Relaxed point defects in GeAsSe (Pnna)

Each is one defect in a periodic cell, named by the atoms that it adds and removes. Nearby atoms may have rearranged, and its site needn't be the most stable one. Unless it was free, the lattice is the bulk crystal's, which may come from another functional.

One interstitial Ca atom (As16CaGe16Se16, charge +2), loosely relaxed in r2SCAN+rVV10:
49
Lattice="10.1707 0 0 0 10.1881 0 0 0 11.9069" pbc="T T T"
Ca 4.558 0.45 0.469
Se 7.371 1.28 1.336
Se 0.382 8.539 1.307
Se 2.064 1.658 1.422
Se 5.659 8.252 1.546
As 4.7 4.149 1.636
As 9.763 4.129 1.593
As 2.947 5.862 1.594
As 8.044 5.868 1.58
Ge 1.236 10.103 2.848
Ge 8.663 2.461 3.01
Ge 9.162 7.556 2.989
Ge 6.475 10.003 2.995
Ge 3.572 2.553 3.119
Ge 3.993 7.47 3.128
Ge 1.249 5.008 3.201
Ge 6.366 5.047 3.219
As 4.682 0.79 4.438
As 2.912 9.241 4.433
As 9.798 0.844 4.472
As 8.14 9.184 4.548
Se 7.216 3.372 4.638
Se 0.373 6.621 4.675
Se 2.132 3.459 4.752
Se 5.423 6.56 4.777
Se 4.833 3.792 7.059
Se 9.752 3.694 7.268
Se 2.854 6.866 7.27
As 5.541 9.446 7.342
As 1.964 0.963 7.395
As 7.308 1.008 7.412
Se 8.067 6.905 7.357
As 0.271 9.345 7.563
Ge 3.813 5.217 8.65
Ge 6.253 2.814 8.676
Ge 3.78 0.155 8.8
Ge 8.922 5.272 8.821
Ge 0.993 2.675 8.885
Ge 6.515 7.81 8.917
Ge 1.475 7.762 8.981
Ge 8.826 0.158 9.165
Se 4.486 2.018 10.12
As 2.168 4.322 10.288
As 7.178 4.377 10.337
As 5.428 6.093 10.297
As 0.449 6.076 10.418
Se 3.076 8.805 10.494
Se 9.782 1.755 10.606
Se 7.712 8.903 10.668

One interstitial Ca atom (As16CaGe16Se16), relaxed in r2SCAN+rVV10:
49
Lattice="10.1707 0 0 0 10.1881 0 0 0 11.9069" pbc="T T T"
Ca 4.259 0.287 0.503
Se 6.896 1.447 1.236
As 9.707 4.262 1.302
Se 0.302 8.686 1.387
As 7.962 5.954 1.486
Se 1.941 1.631 1.577
As 4.661 4.085 1.621
As 2.977 5.869 1.572
Se 5.628 8.281 1.606
Ge 8.819 2.303 2.747
Ge 1.143 5.019 3.017
Ge 9.053 7.596 2.962
Ge 6.377 10.133 2.987
Ge 1.16 10.091 3.091
Ge 3.518 2.556 3.176
Ge 6.415 4.951 3.155
Ge 4.01 7.408 3.176
As 4.614 0.793 4.517
Se 7.449 3.342 4.504
As 2.926 9.152 4.527
As 7.986 9.164 4.541
Se 0.308 6.595 4.575
Se 2.006 3.545 4.693
As 9.698 0.727 4.755
Se 5.438 6.41 4.765
Se 4.813 3.769 7.1
As 0.388 9.43 7.209
As 2.131 0.977 7.324
Se 8.161 6.701 7.326
Se 2.713 6.773 7.317
As 5.599 9.361 7.329
As 7.286 1.006 7.378
Se 9.79 3.599 7.354
Ge 6.228 2.765 8.704
Ge 3.777 5.204 8.692
Ge 3.825 0.015 8.806
Ge 6.628 7.702 8.845
Ge 8.943 0.059 8.934
Ge 1.097 2.569 8.907
Ge 8.989 5.165 8.949
Ge 1.285 7.777 9.04
Se 4.523 1.871 10.154
As 5.456 6.09 10.287
As 2.227 4.201 10.36
As 7.144 4.312 10.38
Se 9.883 1.524 10.536
Se 3.197 8.642 10.488
Se 7.995 8.723 10.496
As 0.49 5.917 10.605

One interstitial Ca atom (As16CaGe16Se16, charge -2), loosely relaxed in r2SCAN+rVV10:
49
Lattice="10.1707 0 0 0 10.1881 0 0 0 11.9069" pbc="T T T"
Ca 3.031 0.043 0.578
Se 1.734 2.454 0.927
Se 0.401 8.743 1.445
As 9.615 4.317 1.475
As 4.692 4.363 1.536
Se 7.019 1.569 1.566
As 2.948 6.047 1.619
As 7.948 6.106 1.628
Se 5.33 8.671 1.671
Ge 3.597 2.391 2.625
Ge 1.459 0.208 2.999
Ge 8.677 2.566 2.971
Ge 9.174 7.685 3.037
Ge 1.236 5.004 3.06
Ge 6.321 5.129 3.193
Ge 6.242 0.052 3.259
Ge 3.877 7.593 3.297
Se 2.247 3.376 4.444
As 9.822 0.977 4.49
As 8.154 9.34 4.529
Se 0.369 6.564 4.632
Se 7.37 3.599 4.67
Se 5.445 6.633 4.791
As 2.763 9.143 4.818
As 4.552 0.707 4.949
Se 3.009 6.65 7.132
As 5.642 9.398 7.096
Se 4.807 3.461 7.264
As 2.071 0.872 7.449
Se 9.932 3.516 7.371
Se 8.053 6.646 7.42
As 7.397 0.892 7.469
As 0.377 9.235 7.477
Ge 3.941 10.13 8.725
Ge 3.874 5.078 8.755
Ge 1.523 7.496 8.774
Ge 6.268 2.537 8.878
Ge 8.946 5.05 8.884
Ge 1.111 2.494 9.048
Ge 6.496 7.682 9.002
Ge 8.914 10.073 9.139
Se 3.218 8.411 10.25
Se 4.735 1.446 10.416
As 0.512 5.948 10.405
As 5.565 5.851 10.409
As 7.276 4.128 10.46
As 2.252 4.183 10.474
Se 9.83 1.465 10.638
Se 8.073 8.524 10.685

One interstitial Ca atom (As16CaGe16Se16, charge -1, atomic moments summing to 0.6 μB), loosely relaxed in r2SCAN+rVV10:
49
Lattice="10.1707 0 0 0 10.1881 0 0 0 11.9069" pbc="T T T"
Ca 2.647 0.113 0.392
Se 1.831 2.654 1.016
Se 0.365 8.721 1.441
Se 7.05 1.645 1.493
As 9.618 4.332 1.476
Se 5.159 8.776 1.479
As 7.908 6.092 1.62
As 4.716 4.211 1.719
As 2.988 5.931 1.656
Ge 3.436 2.413 2.921
Ge 1.408 0.168 3.036
Ge 8.668 2.59 2.977
Ge 9.092 7.693 3.025
Ge 6.202 0.072 3.067
Ge 1.185 5.052 3.098
Ge 3.889 7.623 3.198
Ge 6.352 5.151 3.259
As 9.733 0.941 4.484
As 8.017 9.346 4.47
Se 2.071 3.47 4.622
Se 0.329 6.653 4.634
As 4.541 0.794 4.745
Se 7.428 3.637 4.717
Se 5.508 6.79 4.732
As 2.81 9.166 4.77
Se 3.018 6.637 7.062
Se 4.846 3.413 7.252
As 5.748 9.294 7.319
As 2.184 0.838 7.434
Se 9.848 3.357 7.441
Se 8.098 6.565 7.365
As 0.426 9.256 7.43
As 7.439 0.878 7.553
Ge 3.897 5.081 8.653
Ge 1.533 7.482 8.705
Ge 3.979 10.072 8.82
Ge 6.247 2.514 8.94
Ge 8.949 4.989 8.897
Ge 1.217 2.471 9.035
Ge 6.656 7.616 8.972
Ge 9.047 10.096 9.176
As 0.534 5.934 10.347
As 5.532 5.903 10.344
Se 3.197 8.32 10.263
As 2.311 4.231 10.398
Se 4.731 1.422 10.49
As 7.237 4.16 10.483
Se 10.124 1.351 10.747
Se 8.099 8.534 10.661

One interstitial Ca atom (As16CaGe16Se16, charge +1, atomic moments summing to 0.6 μB), relaxed in r2SCAN+rVV10:
49
Lattice="10.1707 0 0 0 10.1881 0 0 0 11.9069" pbc="T T T"
Ca 4.339 0.351 0.501
Se 7.153 1.336 1.32
Se 0.329 8.595 1.324
As 9.71 4.189 1.437
Se 1.974 1.658 1.494
As 7.981 5.902 1.526
Se 5.608 8.251 1.549
As 4.672 4.095 1.631
As 2.94 5.823 1.559
Ge 8.694 2.425 2.918
Ge 1.167 10.097 2.939
Ge 9.094 7.566 2.961
Ge 6.403 10.024 2.997
Ge 1.175 4.994 3.099
Ge 3.955 7.425 3.12
Ge 3.532 2.538 3.155
Ge 6.361 5.008 3.189
As 4.612 0.749 4.473
As 2.864 9.168 4.466
As 9.701 0.783 4.561
Se 7.297 3.39 4.61
Se 0.34 6.603 4.608
As 8.052 9.144 4.552
Se 2.05 3.495 4.723
Se 5.393 6.506 4.753
Se 4.821 3.738 7.074
Se 9.782 3.603 7.303
Se 2.807 6.774 7.273
Se 8.106 6.76 7.305
As 5.592 9.389 7.339
As 2.053 0.942 7.354
As 7.331 0.978 7.397
As 0.355 9.341 7.415
Ge 6.266 2.768 8.679
Ge 3.805 5.166 8.672
Ge 3.823 0.075 8.804
Ge 1.052 2.588 8.903
Ge 8.966 5.193 8.855
Ge 6.584 7.715 8.868
Ge 1.422 7.718 8.993
Ge 8.901 0.063 9.064
Se 4.546 1.924 10.149
As 2.201 4.232 10.329
As 7.187 4.32 10.345
As 5.453 6.048 10.283
As 0.467 5.959 10.495
Se 3.171 8.695 10.479
Se 9.84 1.607 10.58
Se 7.896 8.732 10.574
